Relaxed structures from a DFT study of an ordered monolayer of the carboxylic acid C9H18O2 (R-COOH → RCOO* + H*, R = octyl, H* on a surface anion) on bare monoclinic WO3(001)

They can include metastable forms, forms that only their symmetry keeps from distorting, and reference structures, such as a clean host or a free molecule. Many lattices were held, and may come from another functional. Learned potentials proposed many of the starting structures, and made any amorphous part.

A slab (18 C, 36 H, 52 O and 16 W atoms), relaxed in rev-vdW-DF2 with the first 32 atoms held:
122
Lattice="5.1873 5.2081 0 -5.2289 5.2081 0 0 0 48" pbc="T T F"
O -1.098 1.441 1.007
O -0.805 6.32 1
O -2.29 4.812 2.746
O 2.88 4.854 2.699
W -1.08 6.256 2.661
W 4.048 6.331 2.661
O -4.856 5.127 2.781
O -2.564 7.489 2.782
O 0.109 2.528 3.24
O 0.368 5.108 3.168
O 2.628 7.508 3.171
O 0.051 7.768 3.194
W 1.564 3.659 3.407
W -3.744 3.763 3.408
O 4.067 5.947 4.964
O -1.424 6.228 4.976
O 1.916 3.687 5.095
O -3.694 4.072 5.104
W -1.072 1.102 6.664
O 0.459 2.131 6.727
O -2.209 2.538 6.728
O 0.05 4.708 6.725
W -1.014 6.202 6.665
O 0.395 7.387 6.666
O 2.626 5.152 7.223
O -2.19 7.699 7.233
O -0.018 9.959 7.222
W 1.601 3.622 7.293
W -3.709 3.694 7.293
O -2.533 5.107 7.284
O -0.984 1.367 8.868
O -0.675 6.237 8.857
O 1.203 3.575 9.012
O 1.507 8.452 8.999
O 3.132 4.645 10.55
O -2.032 4.599 10.632
O -4.627 5.124 10.64
W -1.025 6.174 10.594
W 4.226 6.151 10.59
O -2.556 7.248 10.651
O 0.561 5.151 11.099
O 2.675 7.224 11.121
O 0.021 7.741 11.124
O 0.086 2.488 11.203
W 1.588 3.589 11.16
W 1.596 8.75 11.166
O 4.235 5.774 12.764
O -1.294 6.065 12.775
O 2.004 3.59 12.879
O -3.53 3.901 12.896
W -0.89 0.92 14.494
O 0.686 1.935 14.542
W -0.913 6.093 14.5
O 0.613 7.186 14.454
O -1.963 2.449 14.551
O 0.143 4.536 14.616
O 2.735 5.085 15.023
O -1.953 7.642 14.965
O 0.095 9.772 15.035
W 1.728 3.508 15.065
O -2.436 5.033 15.099
W 1.66 8.716 15.072
O -0.81 1.28 16.709
O -0.555 6.177 16.686
O 1.457 3.386 16.804
O 1.675 8.294 16.781
H 4.009 4.087 17.573
C -0.223 0.764 17.687
H 1.031 2.226 17.716
H -1.138 3.941 17.77
C -0.133 5.795 17.794
H 1.144 7.231 17.793
O 0.783 1.386 18.268
C 4.553 4.683 18.322
O 0.804 6.485 18.419
C -0.658 4.596 18.515
H 0.231 9.346 18.629
H 0.2 4.067 18.958
H -2.501 5.523 19.219
H 2.631 3.054 19.331
H 2.799 5.567 19.251
H -2.652 3.033 19.446
C 3.654 4.937 19.548
C -1.663 4.935 19.63
C 3.135 3.624 20.134
C -2.189 3.638 20.247
H 4.223 5.499 20.312
H -1.172 5.558 20.4
H -1.242 8.207 20.464
H -1.336 3.039 20.622
H 1.017 2.03 20.947
H -4.025 4.487 21.027
H 1.357 4.523 20.982
H 0.925 7.198 21.029
C 2.162 3.829 21.296
C -3.2 3.836 21.376
C 1.542 2.521 21.79
C 1.419 7.715 21.874
H 2.682 4.335 22.134
H -2.881 7.03 22.088
H -2.722 4.378 22.216
H 2.254 7.054 22.179
H -0.601 0.932 22.564
H -0.62 6.007 22.622
H -0.224 3.416 22.668
H -0.399 8.513 22.744
C 0.571 2.702 22.957
C 0.435 7.845 23.036
C -0.07 1.393 23.419
C -0.128 6.496 23.485
H -4.504 5.885 23.7
H 1.101 3.172 23.81
H 0.71 5.831 23.767
H 0.933 8.34 23.893
H -1.844 2.283 24.327
H -1.971 7.245 24.382
C -1.037 1.576 24.587
C -1.114 6.602 24.646
H -1.512 5.614 24.932
H 3.681 5.832 24.88
H -0.517 1.98 25.471
H -0.633 7.039 25.536

A slab (18 C, 36 H, 52 O and 16 W atoms), relaxed in rev-vdW-DF2 with the first 32 atoms held:
122
Lattice="5.1873 5.2081 0 -5.2289 5.2081 0 0 0 48" pbc="T T F"
O -1.098 1.441 1.007
O -0.805 6.32 1
O -2.29 4.812 2.746
O 2.88 4.854 2.699
W -1.08 6.256 2.661
W 4.048 6.331 2.661
O -4.856 5.127 2.781
O -2.564 7.489 2.782
O 0.109 2.528 3.24
O 0.368 5.108 3.168
O 2.628 7.508 3.171
O 0.051 7.768 3.194
W 1.564 3.659 3.407
W -3.744 3.763 3.408
O 4.067 5.947 4.964
O -1.424 6.228 4.976
O 1.916 3.687 5.095
O -3.694 4.072 5.104
W -1.072 1.102 6.664
O 0.459 2.131 6.727
O -2.209 2.538 6.728
O 0.05 4.708 6.725
W -1.014 6.202 6.665
O 0.395 7.387 6.666
O 2.626 5.152 7.223
O -2.19 7.699 7.233
O -0.018 9.959 7.222
W 1.601 3.622 7.293
W -3.709 3.694 7.293
O -2.533 5.107 7.284
O -0.984 1.367 8.868
O -0.675 6.237 8.857
O 1.205 3.587 9.013
O 1.459 8.513 9.012
O -2.058 4.614 10.646
O 3.124 4.637 10.596
W -1.03 6.177 10.598
W 4.14 6.203 10.597
O -2.579 7.244 10.643
O -4.674 5.156 10.824
O 2.595 7.223 10.957
O 0.542 5.152 11.122
O -0.01 7.756 11.139
O 0.039 2.514 11.177
W 1.573 3.573 11.176
W 1.546 8.796 11.176
O 3.969 6.029 12.79
O -1.348 6.131 12.795
O 1.943 3.515 12.902
O -3.381 3.717 12.921
O 0.058 4.497 14.538
W 4.204 5.984 14.529
W -0.976 6.08 14.525
O 0.569 7.131 14.546
O 0.023 9.688 14.639
O 0.548 1.877 14.703
O 2.642 5.033 15.034
O -2.011 2.357 15.114
W 1.587 3.441 15.124
O -2.512 5.024 15.085
O -2.064 7.605 15.075
W 1.655 8.655 15.117
O -0.521 5.95 16.699
O 1.266 3.493 16.844
O 1.211 8.683 16.807
O 4.631 5.561 16.988
H 0.014 9.968 16.974
H 2.111 6.521 17.623
H -2.7 6.869 17.626
C -1.067 5.544 17.752
H 0.285 4.203 17.92
C 3.823 5.381 18.109
H -1.717 2.261 18.208
H -3.077 5.227 18.226
C -2.355 6.064 18.288
C 2.913 6.532 18.386
O -0.49 4.59 18.46
O 3.936 4.369 18.773
H 1.309 2.703 19.376
H 0.827 8.009 19.42
C -2.286 6.566 19.742
C 2.331 6.489 19.8
H -1.502 7.337 19.823
H 1.644 5.628 19.893
H 0.818 1.171 20.121
C 1.596 1.961 20.142
H -2.852 3.414 20.108
C 1.611 7.785 20.166
H -2.013 5.735 20.416
H 3.149 6.303 20.52
H -0.02 3.996 21.025
H -0.4 9.357 21.184
C 1.596 2.646 21.508
H 2.384 3.424 21.521
H 0.237 6.947 21.618
C 0.995 7.754 21.566
H -0.541 2.501 21.81
C 0.243 3.283 21.83
H -4.064 4.672 21.917
C 0.351 9.086 21.95
H 1.864 1.917 22.299
H 1.774 7.489 22.309
H -1.43 5.329 22.659
H 3.517 5.458 22.886
C 0.197 4.006 23.176
H 0.969 4.8 23.194
C -0.308 9.088 23.329
H -1.94 3.831 23.445
H -1.068 8.284 23.376
C -1.17 4.625 23.473
H -0.163 0.81 23.62
C 4.262 5.218 23.669
H 0.464 3.3 23.987
H 0.447 8.842 24.103
C -1.227 5.353 24.815
H -0.481 6.163 24.857
C 3.589 5.233 25.04
H -2.218 5.8 24.992
H 2.807 4.458 25.105
H 3.114 6.205 25.249
H -1.016 4.663 25.648
H 4.319 5.037 25.842

A slab (18 C, 36 H, 52 O and 16 W atoms), relaxed in rev-vdW-DF2 with the first 32 atoms held:
122
Lattice="5.1873 5.2081 0 -5.2289 5.2081 0 0 0 48" pbc="T T F"
O -1.098 1.441 1.007
O -0.805 6.32 1
O -2.29 4.812 2.746
O 2.88 4.854 2.699
W -1.08 6.256 2.661
W 4.048 6.331 2.661
O -4.856 5.127 2.781
O -2.564 7.489 2.782
O 0.109 2.528 3.24
O 0.368 5.108 3.168
O 2.628 7.508 3.171
O 0.051 7.768 3.194
W 1.564 3.659 3.407
W -3.744 3.763 3.408
O 4.067 5.947 4.964
O -1.424 6.228 4.976
O 1.916 3.687 5.095
O -3.694 4.072 5.104
W -1.072 1.102 6.664
O 0.459 2.131 6.727
O -2.209 2.538 6.728
O 0.05 4.708 6.725
W -1.014 6.202 6.665
O 0.395 7.387 6.666
O 2.626 5.152 7.223
O -2.19 7.699 7.233
O -0.018 9.959 7.222
W 1.601 3.622 7.293
W -3.709 3.694 7.293
O -2.533 5.107 7.284
O -0.984 1.367 8.868
O -0.675 6.237 8.857
O 1.194 3.576 9.011
O 1.503 8.442 8.999
O 3.116 4.645 10.533
O -2.036 4.593 10.611
O -4.632 5.11 10.618
W 4.227 6.137 10.588
W -1.036 6.168 10.59
O -2.555 7.248 10.632
O 0.543 5.14 11.124
O 2.679 7.224 11.131
O 0.024 7.728 11.145
O 0.091 2.469 11.213
W 1.582 3.584 11.163
W 1.595 8.74 11.158
O 4.225 5.726 12.745
O -1.369 6.06 12.778
O 2.031 3.569 12.872
O -3.514 3.945 12.881
O 0.578 7.213 14.385
O 0.664 1.941 14.495
O -1.984 2.433 14.467
W -0.89 6.096 14.473
W 4.271 6.111 14.474
O 0.159 4.55 14.568
W -3.496 3.539 15.037
O 2.747 5.047 15.026
O -1.968 7.595 15.048
O 0.129 9.796 15.029
W 1.712 3.466 15.074
O -2.359 5.006 15.22
O -0.819 1.343 16.636
O 1.623 8.163 16.688
O 1.351 3.38 16.789
O -0.208 6.265 16.814
H 0.568 6.923 16.838
H -1.417 3.963 17.545
H 3.716 4.234 17.459
C -0.337 0.791 17.655
H 0.861 2.262 17.842
C -0.194 5.625 18.05
C 4.432 4.666 18.171
H -2.287 5.362 18.157
H 0.101 9.23 18.205
C -1.377 4.752 18.318
O 0.589 1.42 18.354
O 0.72 5.854 18.819
H 2.57 3.025 19.203
H 2.266 7.917 19.349
C 3.802 4.747 19.576
H 2.978 5.48 19.565
C -1.349 4.161 19.728
H -0.507 3.45 19.813
C 3.258 3.38 19.991
H -1.14 7.857 20.037
C -2.658 3.471 20.105
H -3.475 4.221 20.085
H 4.557 5.101 20.301
H -1.134 4.969 20.451
H 1.23 1.725 20.874
H 0.922 6.692 21.128
C 2.514 3.402 21.327
H 1.709 4.16 21.28
H -1.828 2.038 21.501
C -2.612 2.822 21.49
C 1.916 2.04 21.684
H -2.505 6.491 21.71
C 1.237 7.418 21.901
H 0.465 8.213 21.911
H 3.203 3.728 22.132
H -2.299 3.575 22.242
H -0.114 0.351 22.534
H -0.36 5.364 22.825
C 1.167 2.022 23.015
H 0.356 2.776 22.993
C 0.574 0.652 23.348
H 2.045 5.947 23.269
C 1.257 6.725 23.264
H -3.845 5.106 23.355
C -0.085 6.083 23.621
H -0.872 6.861 23.614
H 1.851 2.332 23.83
H 1.539 7.453 24.05
C -0.17 0.622 24.682
H -0.993 1.355 24.692
H 4.585 4.837 24.884
H 0.685 4.576 24.996
C -0.078 5.372 24.973
H -1.052 4.907 25.193
H 0.507 0.87 25.516
H 0.15 6.076 25.79

A slab (9 C, 18 H, 50 O and 16 W atoms), relaxed in rev-vdW-DF2 with the first 32 atoms held:
93
Lattice="5.1873 5.2081 0 -5.2289 5.2081 0 0 0 48" pbc="T T F"
O -1.098 1.441 1.007
O -0.805 6.32 1
O -2.29 4.812 2.746
O 2.88 4.854 2.699
W -1.08 6.256 2.661
W 4.048 6.331 2.661
O -4.856 5.127 2.781
O -2.564 7.489 2.782
O 0.109 2.528 3.24
O 0.368 5.108 3.168
O 2.628 7.508 3.171
O 0.051 7.768 3.194
W 1.564 3.659 3.407
W -3.744 3.763 3.408
O 4.067 5.947 4.964
O -1.424 6.228 4.976
O 1.916 3.687 5.095
O -3.694 4.072 5.104
W -1.072 1.102 6.664
O 0.459 2.131 6.727
O -2.209 2.538 6.728
O 0.05 4.708 6.725
W -1.014 6.202 6.665
O 0.395 7.387 6.666
O 2.626 5.152 7.223
O -2.19 7.699 7.233
O -0.018 9.959 7.222
W 1.601 3.622 7.293
W -3.709 3.694 7.293
O -2.533 5.107 7.284
O -0.984 1.367 8.868
O -0.675 6.237 8.857
O 1.199 3.59 9.012
O 1.5 8.448 9
W -0.954 0.952 10.594
O -2.053 4.602 10.617
O 3.114 4.664 10.569
O -4.638 5.114 10.64
W -1.052 6.174 10.58
O -2.56 7.268 10.63
O 0.525 5.151 11.135
O 2.678 7.231 11.136
O 0.014 7.728 11.144
O 0.088 2.484 11.208
W 1.584 3.608 11.185
W 1.582 8.739 11.176
O -1.426 6.077 12.747
O 4.254 5.762 12.786
O 2.001 3.588 12.897
O -3.536 3.906 12.905
W -1.002 6.12 14.444
W -0.868 0.883 14.522
O -2.018 2.417 14.508
O 0.518 7.189 14.496
O 0.638 1.989 14.58
O 0.121 4.616 14.704
O 0.136 9.779 15.044
O 2.77 5.056 15.073
O -2.001 7.58 15.116
W 1.69 8.674 15.091
W 1.668 3.538 15.18
O -2.394 5.004 15.202
O -0.848 1.312 16.676
O 1.675 8.205 16.778
O 1.383 3.464 16.878
H -3.608 5.59 17.542
H 2.471 7.29 17.818
C 4.09 6.253 17.87
H -1.329 4.666 18.348
H -0.391 9.565 18.361
O 3.021 6.728 18.47
C -3.941 5.759 18.579
C 4.987 5.4 18.706
H 1.433 1.626 18.78
H 0.972 4.015 19.249
C -1.601 5.035 19.357
H -1.297 6.099 19.392
H -3.406 3.857 19.457
C -3.114 4.92 19.551
H 4.649 5.451 19.751
H -2.005 8.346 20.115
C 0.685 4.293 20.28
H -1.168 3.186 20.375
C -0.836 4.241 20.418
H 1.039 5.332 20.423
H -3.369 5.212 20.588
H 1.026 2.335 21.122
C 2.914 3.394 21.142
C 1.392 3.369 21.272
H 3.31 4.398 21.369
H -1.126 4.609 21.421
H -1.831 7.889 21.827
H 1.103 3.643 22.303

A slab (9 C, 18 H, 50 O and 16 W atoms), relaxed in rev-vdW-DF2 with the first 32 atoms held:
93
Lattice="5.1873 5.2081 0 -5.2289 5.2081 0 0 0 48" pbc="T T F"
O -1.098 1.441 1.007
O -0.805 6.32 1
O -2.29 4.812 2.746
O 2.88 4.854 2.699
W -1.08 6.256 2.661
W 4.048 6.331 2.661
O -4.856 5.127 2.781
O -2.564 7.489 2.782
O 0.109 2.528 3.24
O 0.368 5.108 3.168
O 2.628 7.508 3.171
O 0.051 7.768 3.194
W 1.564 3.659 3.407
W -3.744 3.763 3.408
O 4.067 5.947 4.964
O -1.424 6.228 4.976
O 1.916 3.687 5.095
O -3.694 4.072 5.104
W -1.072 1.102 6.664
O 0.459 2.131 6.727
O -2.209 2.538 6.728
O 0.05 4.708 6.725
W -1.014 6.202 6.665
O 0.395 7.387 6.666
O 2.626 5.152 7.223
O -2.19 7.699 7.233
O -0.018 9.959 7.222
W 1.601 3.622 7.293
W -3.709 3.694 7.293
O -2.533 5.107 7.284
O -0.984 1.367 8.868
O -0.675 6.237 8.857
O 1.204 3.593 9.013
O 1.491 8.448 9
W -0.953 0.959 10.595
O -2.055 4.598 10.601
O 3.12 4.663 10.581
W -1.053 6.163 10.579
O -2.558 7.268 10.635
O -4.64 5.115 10.651
O 0.526 5.149 11.136
O 2.675 7.227 11.117
O 0.091 2.487 11.203
W 1.592 3.608 11.189
O 0.012 7.724 11.155
W 1.575 8.734 11.17
O -1.446 6.059 12.745
O 4.239 5.805 12.799
O 1.996 3.585 12.905
O -3.508 3.891 12.898
W -0.938 0.961 14.528
O 0.154 2.476 14.534
W -1.082 6.176 14.452
O 0.021 7.679 14.546
O 2.683 7.251 14.554
O 0.471 5.118 14.693
O -4.681 5.065 15.01
O 3.126 4.706 15.135
O -2.502 7.228 15.136
W 1.601 8.733 15.092
W 1.607 3.615 15.182
O -2.044 4.648 15.15
O -0.896 1.346 16.723
O 1.469 8.319 16.785
O 1.245 3.617 16.867
H -3.583 6.181 17.38
H 2.433 7.59 17.8
C -0.951 1.652 17.928
H -0.983 5.606 18.099
O -2.046 2.132 18.487
C -3.785 6.016 18.451
H -3.957 4.933 18.577
C 0.205 1.588 18.876
H 0.475 2.652 19.014
H -2.364 7.528 19.034
H 1.446 5.022 19.189
C -1.323 5.63 19.155
C -2.589 6.475 19.29
H -1.558 4.583 19.422
H 0.156 7.128 19.686
H -0.176 1.255 19.856
C -0.195 6.146 20.057
C 0.989 5.188 20.184
H 3.695 4.498 20.299
H -2.883 6.481 20.359
H 0.611 4.202 20.519
H 2.433 6.648 20.854
H -0.609 6.333 21.067
C 2.06 5.658 21.169
C 3.225 4.674 21.282
H 2.882 3.693 21.653
H 4.004 5.036 21.972
H 1.599 5.801 22.164

A slab (9 C, 18 H, 50 O and 16 W atoms), relaxed in rev-vdW-DF2 with the first 32 atoms held:
93
Lattice="5.1873 5.2081 0 -5.2289 5.2081 0 0 0 48" pbc="T T F"
O -1.098 1.441 1.007
O -0.805 6.32 1
O -2.29 4.812 2.746
O 2.88 4.854 2.699
W -1.08 6.256 2.661
W 4.048 6.331 2.661
O -4.856 5.127 2.781
O -2.564 7.489 2.782
O 0.109 2.528 3.24
O 0.368 5.108 3.168
O 2.628 7.508 3.171
O 0.051 7.768 3.194
W 1.564 3.659 3.407
W -3.744 3.763 3.408
O 4.067 5.947 4.964
O -1.424 6.228 4.976
O 1.916 3.687 5.095
O -3.694 4.072 5.104
W -1.072 1.102 6.664
O 0.459 2.131 6.727
O -2.209 2.538 6.728
O 0.05 4.708 6.725
W -1.014 6.202 6.665
O 0.395 7.387 6.666
O 2.626 5.152 7.223
O -2.19 7.699 7.233
O -0.018 9.959 7.222
W 1.601 3.622 7.293
W -3.709 3.694 7.293
O -2.533 5.107 7.284
O -0.984 1.367 8.868
O -0.675 6.237 8.857
O 1.198 3.586 9.012
O 1.507 8.444 8.999
O -2.049 4.604 10.626
O 3.112 4.664 10.561
O -4.635 5.111 10.622
W -1.046 6.178 10.58
W 4.236 6.152 10.591
O -2.558 7.267 10.632
O 0.529 5.148 11.134
O 0.019 7.729 11.137
O 0.093 2.477 11.215
W 1.584 3.604 11.184
O 2.686 7.234 11.155
W 1.589 8.741 11.18
O -1.405 6.086 12.749
O 4.27 5.726 12.774
O 2.011 3.588 12.895
O -3.562 3.932 12.904
W -0.977 6.12 14.444
W -0.881 0.912 14.499
O -2.014 2.415 14.474
O 0.53 7.204 14.515
O 0.649 1.98 14.557
O 0.142 4.615 14.691
W -3.493 3.488 15.115
O 2.781 5.055 15.085
O -1.983 7.582 15.116
O 0.118 9.801 15.148
W 1.685 3.527 15.173
O -2.369 5.01 15.199
O -0.899 1.454 16.662
O 1.698 8.236 16.778
O 1.385 3.428 16.868
H -0.504 9.602 16.863
C 4.254 6.015 17.729
O 4.469 4.71 17.778
H 1.581 5.448 18.285
H -0.919 4.763 18.625
H -1.501 2.512 18.8
C -1.2 1.482 19.034
H -3.29 4.019 19.035
H 1.236 7.011 19.038
C 1.547 5.975 19.257
H -1.179 6.371 19.317
H -0.235 1.527 19.571
C -0.901 5.33 19.577
H -3.655 5.64 19.607
C -3.331 4.638 19.947
C 2.935 5.977 19.893
H 3.257 4.942 20.092
C 0.512 5.307 20.154
H 0.811 4.257 20.343
H -0.127 9.062 20.432
C -1.934 4.757 20.546
H -1.599 3.758 20.889
H 2.898 6.487 20.872
C 0.836 9.263 20.924
H 0.507 5.807 21.142
H 1.198 8.308 21.342
H -1.969 5.387 21.455
H -4.533 4.735 21.773
